Relaxed structures: I4/mmm Cs2HgO2(001) on C2/m HgCdO2(11-1)

5 cells of Cs2HgO2(001) on 4 of HgCdO2(11-1), with [120] along [1-3-2]; the film is strained by +1.9% and −4.8% in the plane and +1.1% along its normal. The learned potential PET-MAD placed the film on the substrate, for up to three pairs of terminations. DFT then relaxed up to 6 Å on each side of the interface, with the rest of the substrate held and the rest of the film rigid, and the same atoms of each slab alone.

The interface (32 Cd, 30 Cs, 47 Hg and 94 O atoms), relaxed in r2SCAN+rVV10:
203
Lattice="6.5992 6.6349 0 -7.2888 6.6349 0 0 0 57.6" pbc="T T F"
O -5.101 5.25 7.106
O -1.629 5.25 7.106
O 1.843 5.25 7.106
O -1.974 11.884 7.106
Hg -5.25 7.175 7.478
Hg -1.778 7.175 7.478
Hg 1.694 7.175 7.478
Hg 5.166 7.175 7.478
Cd -3.352 3.952 7.605
Cd 0.12 3.952 7.605
Cd 3.592 3.952 7.605
Cd -0.224 10.587 7.605
O -1.594 2.471 7.912
O 1.878 2.471 7.912
O -1.939 9.106 7.912
O 1.533 9.106 7.912
O -3.344 4.143 9.878
O 0.128 4.143 9.878
O 3.6 4.143 9.878
O -0.217 10.778 9.878
Cd -1.611 2.713 10.274
Cd 1.861 2.713 10.274
Hg -3.518 6.043 10.348
Hg -0.046 6.043 10.348
Hg 3.426 6.043 10.348
Cd -1.955 9.348 10.274
Cd 1.517 9.348 10.274
Hg -0.391 12.678 10.348
O 0.124 1.307 10.815
O -3.693 7.942 10.815
O -0.221 7.942 10.815
O 3.251 7.942 10.815
O -1.609 3.066 12.549
O 1.863 3.066 12.549
O -1.954 9.7 12.549
O 1.518 9.7 12.549
Cd 0.129 1.651 13.113
Hg -5.252 4.968 13.113
Hg -1.78 4.968 13.113
Hg 1.692 4.968 13.113
Cd -3.688 8.286 13.113
Cd -0.216 8.286 13.113
Cd 3.256 8.286 13.113
Hg -2.124 11.603 13.113
O -5.422 6.871 13.676
O -1.95 6.871 13.676
O 1.522 6.871 13.676
O 4.994 6.871 13.676
O 0.136 2.072 15.382
O -3.681 8.707 15.382
O -0.209 8.707 15.382
O 3.263 8.707 15.382
Hg -3.507 3.974 15.945
Hg -0.035 3.974 15.945
Hg 3.437 3.974 15.945
Cd -5.415 7.292 15.945
Cd -1.943 7.292 15.945
Cd 1.529 7.292 15.945
Cd 5.001 7.292 15.945
Hg -0.38 10.609 15.945
O -3.677 5.877 16.509
O -0.205 5.877 16.509
O 3.267 5.877 16.509
O -0.55 12.512 16.509
O -5.408 7.713 18.215
O -1.936 7.713 18.215
O 1.536 7.713 18.215
O 5.008 7.713 18.215
Hg -1.762 2.981 18.778
Hg 1.71 2.981 18.778
Cd -3.671 6.298 18.778
Cd -0.198 6.298 18.778
Cd 3.273 6.298 18.778
Hg -2.107 9.616 18.778
Hg 1.365 9.616 18.778
Cd -0.543 12.933 18.778
O -1.933 4.883 19.341
O 1.539 4.883 19.341
O -2.277 11.518 19.341
O 1.194 11.518 19.341
O -7.136 6.72 21.047
O -3.664 6.72 21.047
O -0.192 6.72 21.047
O 3.28 6.72 21.047
Hg -0.017 1.987 21.611
Cd -5.398 5.305 21.611
Cd -1.926 5.305 21.611
Cd 1.546 5.305 21.611
Cd 5.018 5.305 21.611
Hg -3.834 8.622 21.611
Hg -0.362 8.622 21.611
Hg 3.11 8.622 21.611
O -3.66 3.89 22.174
O -0.188 3.89 22.174
O 3.284 3.89 22.174
O -0.533 10.525 22.174
O 5.011 5.648 23.935
O -5.401 5.667 23.922
O -1.903 5.67 23.918
O 1.559 5.653 23.932
Cd -3.65 4.274 24.413
Cd -0.179 4.255 24.433
Hg -5.571 7.569 24.407
Hg -2.092 7.574 24.392
Hg 1.385 7.565 24.378
Hg 4.847 7.558 24.39
Cd -0.538 10.897 24.438
Cd 3.278 4.252 24.457
O 1.207 9.477 24.844
O -1.919 2.835 24.863
O 1.548 2.835 24.925
O -2.279 9.475 24.905
O -3.647 4.55 26.777
O -0.2 4.523 26.839
O -0.546 11.148 26.849
O 3.249 4.513 26.921
Cd -1.92 3.06 27.103
Cd 1.241 9.71 27.079
Cd 1.522 3.027 27.18
Hg -3.808 6.476 27.244
Hg -0.332 6.475 27.213
Cd -2.264 9.673 27.153
Hg 3.086 6.463 27.304
Hg -0.739 13.075 27.309
O -0.476 8.395 27.657
O 2.963 8.401 27.699
O -0.211 1.729 27.75
O -3.995 8.382 27.757
Cs 3.374 4.048 30.494
Cs 4.525 8.119 30.55
Cs -0.918 5.418 30.627
Cs -5.175 6.882 30.612
Cs 0.294 9.349 30.563
O -1.262 12.066 31.129
O 0.655 2.855 31.233
O -3.615 4.162 31.182
O 1.829 6.678 31.17
O -2.41 8.081 31.248
Hg -3.617 4.134 33.136
Hg 1.824 6.715 33.125
Hg -1.254 12.064 33.088
Hg 0.642 2.823 33.184
Hg -2.419 8.088 33.197
O -3.609 4.108 35.106
O 1.81 6.76 35.095
O -1.244 12.066 35.059
O 0.627 2.784 35.152
O -2.429 8.09 35.165
Cs 3.337 4.109 35.549
Cs -0.899 5.436 35.549
Cs -5.134 6.763 35.549
Cs 4.519 8.09 35.549
Cs 0.283 9.417 35.549
Cs 0.627 2.78 38.036
Cs -3.608 4.107 38.036
Cs 1.809 6.761 38.036
Cs -2.426 8.088 38.036
Cs -1.244 12.069 38.036
O 3.338 4.107 38.495
O -0.897 5.434 38.495
O -5.132 6.761 38.495
O 4.52 8.088 38.495
O 0.285 9.415 38.495
Hg 3.337 4.108 40.479
Hg -0.898 5.435 40.479
Hg -5.133 6.762 40.479
Hg 4.519 8.089 40.479
Hg 0.284 9.416 40.479
O 3.338 4.11 42.465
O -0.897 5.437 42.465
O -5.133 6.764 42.465
O 4.52 8.091 42.465
O 0.284 9.418 42.465
Cs 0.628 2.782 42.922
Cs -3.607 4.109 42.922
Cs 1.81 6.763 42.922
Cs -2.425 8.09 42.922
Cs -1.243 12.071 42.922
Cs 3.336 4.107 45.409
Cs -0.9 5.434 45.409
Cs -5.135 6.761 45.409
Cs 4.518 8.088 45.409
Cs 0.282 9.415 45.409
O 0.63 2.78 45.867
O -3.606 4.107 45.867
O 1.812 6.761 45.867
O -2.424 8.088 45.867
O -1.242 12.069 45.867
Hg 0.632 2.784 47.836
Hg -3.604 4.111 47.836
Hg 1.813 6.765 47.836
Hg -2.422 8.092 47.836
Hg -1.24 12.073 47.836
O 0.637 2.789 49.802
O -3.599 4.116 49.802
O 1.819 6.77 49.802
O -2.417 8.097 49.802
O -1.235 12.078 49.802
Cs 3.342 4.112 50.404
Cs -0.893 5.439 50.404
Cs -5.129 6.766 50.404
Cs 4.524 8.093 50.404
Cs 0.289 9.42 50.404

The strained slab of I4/mmm Cs2HgO2(001) alone (30 Cs, 15 Hg and 30 O atoms), relaxed in r2SCAN+rVV10:
75
Lattice="6.5992 6.6349 0 -7.2888 6.6349 0 0 0 33.6" pbc="T T F"
Cs 3.34 4.114 6.947
Cs -0.895 5.441 6.949
Cs -5.132 6.768 6.949
Cs 4.521 8.095 6.948
Cs 0.287 9.422 6.949
O 0.631 2.792 7.479
O -3.604 4.119 7.48
O 1.813 6.773 7.479
O -2.422 8.101 7.478
O -1.241 12.081 7.479
Hg 0.629 2.785 9.445
Hg -3.606 4.112 9.446
Hg 1.811 6.765 9.445
Hg -2.424 8.094 9.445
Hg -1.243 12.074 9.445
O 0.626 2.778 11.411
O -3.609 4.106 11.413
O 1.808 6.759 11.411
O -2.426 8.087 11.411
O -1.245 12.067 11.412
Cs 3.335 4.105 11.883
Cs -0.901 5.432 11.883
Cs -5.136 6.759 11.883
Cs 4.517 8.086 11.883
Cs 0.281 9.413 11.883
Cs 0.625 2.776 14.37
Cs -3.61 4.103 14.37
Cs 1.807 6.757 14.37
Cs -2.428 8.084 14.37
Cs -1.246 12.065 14.37
O 3.336 4.103 14.829
O -0.899 5.43 14.829
O -5.134 6.757 14.829
O 4.518 8.084 14.829
O 0.283 9.411 14.829
Hg 3.335 4.105 16.813
Hg -0.9 5.432 16.813
Hg -5.136 6.759 16.813
Hg 4.517 8.085 16.813
Hg 0.282 9.412 16.813
O 3.336 4.107 18.799
O -0.899 5.434 18.799
O -5.135 6.761 18.799
O 4.518 8.088 18.799
O 0.282 9.415 18.799
Cs 0.626 2.778 19.256
Cs -3.609 4.105 19.256
Cs 1.808 6.759 19.256
Cs -2.427 8.086 19.256
Cs -1.245 12.067 19.256
Cs 3.334 4.103 21.743
Cs -0.902 5.43 21.743
Cs -5.137 6.757 21.743
Cs 4.516 8.084 21.743
Cs 0.28 9.411 21.743
O 0.628 2.776 22.201
O -3.607 4.103 22.201
O 1.81 6.757 22.201
O -2.426 8.084 22.201
O -1.244 12.065 22.201
Hg 0.63 2.78 24.17
Hg -3.606 4.107 24.17
Hg 1.811 6.761 24.17
Hg -2.424 8.088 24.17
Hg -1.242 12.069 24.17
O 0.635 2.786 26.136
O -3.601 4.113 26.136
O 1.817 6.767 26.136
O -2.419 8.094 26.136
O -1.237 12.075 26.136
Cs 3.34 4.109 26.738
Cs -0.895 5.435 26.738
Cs -5.131 6.762 26.738
Cs 4.522 8.089 26.738
Cs 0.287 9.416 26.738
